Relaxed surfaces of BiAuNa4 (I41/amd)

Miller indices refer to the conventional cell with roughly a = 7.2 Å, c = 14.3 Å. A slab's termination, or an adsorbate's site, needn't be the most stable one. Unless it was free, the lattice is the bulk crystal's, which may come from another functional.

A (112) slab (6 Au, 6 Bi and 24 Na atoms), relaxed in r2SCAN:
36
Lattice="9.0151 0 0 0 10.1417 0 0 0 25.3414" pbc="T T F"
Na 8.298 6.396 7.373
Na 3.791 8.816 7.373
Na 8.303 1.33 7.64
Na 3.795 3.741 7.64
Bi 5.314 6.287 8.306
Bi 0.807 8.925 8.306
Au 5.361 1.268 8.581
Au 0.853 3.802 8.581
Na 2.39 6.454 9.485
Na 6.898 8.759 9.485
Na 2.345 1.174 9.591
Na 6.852 3.897 9.591
Na 5.422 6.299 11.516
Na 0.914 8.913 11.516
Na 5.456 1.281 11.675
Na 0.949 3.789 11.675
Bi 2.483 1.245 12.671
Bi 6.99 3.826 12.671
Au 2.483 6.38 12.671
Au 6.99 8.833 12.671
Na 8.525 1.281 13.666
Na 4.017 3.789 13.666
Na 8.559 6.299 13.825
Na 4.052 8.913 13.825
Na 2.621 1.174 15.75
Na 7.129 3.897 15.75
Na 2.575 6.454 15.857
Na 7.083 8.759 15.857
Au 8.62 1.268 16.76
Au 4.113 3.802 16.76
Bi 8.667 6.287 17.035
Bi 4.159 8.925 17.035
Na 5.678 1.33 17.701
Na 1.171 3.741 17.701
Na 5.683 6.396 17.969
Na 1.175 8.816 17.969

A (213) slab (8 Au, 8 Bi and 32 Na atoms), relaxed in r2SCAN with the first 20 atoms held:
48
Lattice="9.0151 0 0 2.8523 15.7798 0 0 0 25.5472" pbc="T T F"
Na 2.355 0.358 10.765
Na 3.781 8.248 10.765
Bi 5.335 5.554 11.089
Na 8.316 10.703 11.401
Na 6.862 2.849 11.452
Bi 9.843 7.998 11.763
Na 2.382 5.304 12.087
Na 3.808 13.194 12.087
Au 5.335 10.442 12.437
Na 6.889 7.702 12.748
Na 8.288 15.627 12.799
Au 9.843 12.887 13.11
Na 0.929 2.245 13.46
Na 2.355 10.135 13.46
Bi 5.335 15.331 13.784
Na 5.463 4.7 14.095
Na 6.862 12.626 14.147
Bi 6.99 1.996 14.458
Na 9.971 7.191 14.782
Na 11.397 15.081 14.782
Na 11.157 12.008 7.377
Na 6.669 14.188 8.005
Au 3.889 9.453 8.067
Bi 8.128 11.425 8.342
Na 8.25 0.999 8.846
Na 10.161 9.164 8.905
Na 6.622 8.578 8.955
Bi 3.647 14.223 8.959
Na 3.861 3.35 9.533
Na 5.223 11.599 9.473
Au 5.351 0.676 9.8
Na 9.758 13.59 10.042
Na 8.393 5.64 10.391
Au 0.893 3.04 10.503
Au 2.418 4.509 15.044
Na 3.933 1.909 15.157
Na 5.42 9.739 15.505
Au 6.974 6.873 15.747
Na 8.465 4.199 16.014
Na 9.954 11.73 16.074
Bi 2.516 9.106 16.588
Na 5.017 14.165 16.643
Na 8.556 14.751 16.592
Na 4.076 6.55 16.702
Bi 7.05 11.904 17.206
Na 8.509 9.141 17.542
Au 11.289 13.876 17.48
Na 4.021 11.321 18.171

A (001) slab (4 Au, 4 Bi and 16 Na atoms), relaxed in r2SCAN:
24
Lattice="7.1713 0 0 0 7.1713 0 0 0 29.7275" pbc="T T F"
Na 3.528 4.605 8.404
Na 6.484 1.604 8.651
Bi 6.765 5.064 9.008
Au 3.424 1.692 9.574
Na 1.448 6.858 11.009
Na 1.419 3.369 11.14
Na 5.107 6.835 11.182
Na 5.162 3.397 11.318
Bi 6.931 1.454 12.949
Au 3.274 5.1 12.997
Na 1.557 3.21 14.821
Na 1.535 6.894 14.845
Na 5.143 3.21 14.882
Na 5.121 6.894 14.857
Au 6.86 5.1 16.705
Bi 3.345 1.454 16.753
Na 1.576 3.397 18.385
Na 1.521 6.835 18.521
Na 5.004 3.369 18.562
Na 5.034 6.858 18.694
Au 7.01 1.692 20.129
Bi 3.179 5.064 20.694
Na 2.899 1.604 21.052
Na 7.114 4.605 21.298

A (111) slab (10 Au, 10 Bi and 40 Na atoms), relaxed in r2SCAN:
60
Lattice="10.1417 0 0 -5.0709 15.7463 0 0 0 26.8675" pbc="T T F"
Na 1.318 12.429 7.312
Na -3.896 12.555 7.64
Bi 3.749 14.309 7.862
Au -1.332 14.17 8.206
Na 1.205 0.198 8.597
Na 3.763 8.25 8.585
Na 1.198 15.715 8.718
Na -1.352 8.272 8.819
Bi 1.19 9.889 9.098
Au 6.298 10.03 9.331
Na 3.588 11.821 9.811
Na 1.274 4.077 9.932
Na -1.204 11.707 9.911
Na 6.476 4.039 9.99
Bi 3.914 5.634 10.3
Au -1.252 5.754 10.592
Na 3.854 15.257 10.896
Na 1.42 7.479 11.041
Na 6.272 7.478 11.125
Na -1.368 15.274 11.068
Au 6.347 1.348 11.517
Bi 1.237 1.383 11.525
Na 3.809 3.092 12.126
Na 1.206 10.914 12.148
Na 6.32 11.02 12.263
Na 8.886 3.067 12.357
Bi -1.269 12.733 12.833
Au 3.735 12.769 12.826
Na -3.818 14.519 13.345
Na 3.873 6.603 13.376
Na -1.253 6.651 13.522
Na 1.197 14.567 13.492
Au 1.336 8.401 14.041
Bi 6.34 8.437 14.034
Na 1.256 2.357 14.511
Na -1.249 10.15 14.604
Na 6.333 2.331 14.741
Na 3.865 10.256 14.72
Bi -1.237 4.041 15.342
Au 3.795 4.076 15.35
Na -1.201 13.692 15.743
Na 6.439 5.896 15.799
Na 3.651 13.691 15.827
Na 1.217 5.913 15.971
Au -3.819 15.416 16.275
Bi 1.157 15.536 16.567
Na 8.868 1.347 16.935
Na 3.666 1.385 16.878
Na 6.275 9.463 16.956
Na 1.483 9.349 17.056
Au -1.228 11.14 17.536
Bi 3.881 11.281 17.769
Na -3.719 12.898 18.049
Na 3.873 5.456 18.15
Na -1.205 5.225 18.271
Na 1.308 12.92 18.283
Au 6.403 7 18.662
Bi 1.321 6.861 19.006
Na -1.175 8.615 19.227
Na 3.753 8.741 19.555
